Relaxed crystal structures

NbFe2P2 (I4/mmm), relaxed in PBEsol:
{"group": "I4/mmm", "cell": {"a": 3.612, "c": 9.124}, "sites": [["Nb", "2a", 0, 0, 0], ["Fe", "4d", 0, 0.5, 0.25], ["P", "4e", 0, 0, 0.3773]]}

MgFe2P2 (Pbcm), relaxed in PBEsol:
{"group": "Pbcm", "cell": {"a": 7.256, "b": 6.583, "c": 4.951}, "sites": [["Mg", "4d", 0.2515, 0.0922, 0.25], ["Fe", "4c", 0.6172, 0.25, 0], ["Fe", "4d", 0.1258, 0.4882, 0.25], ["P", "4c", 0.9614, 0.25, 0], ["P", "4d", 0.418, 0.4437, 0.25]]}
